Relaxed crystal structures

NbMo2O6 (P42nm), relaxed in r2SCAN+U:
{"group": "P4_2nm", "cell": {"a": 4.763, "c": 9.39}, "sites": [["Nb", "2a", 0, 0, 0], ["Mo", "2a", 0, 0, 0.3327], ["Mo", "2a", 0, 0, 0.6638], ["O", "4c", 0.1903, 0.1903, 0.1585], ["O", "4c", 0.2019, 0.2019, 0.8383], ["O", "4c", 0.2058, 0.2058, 0.4926]]}
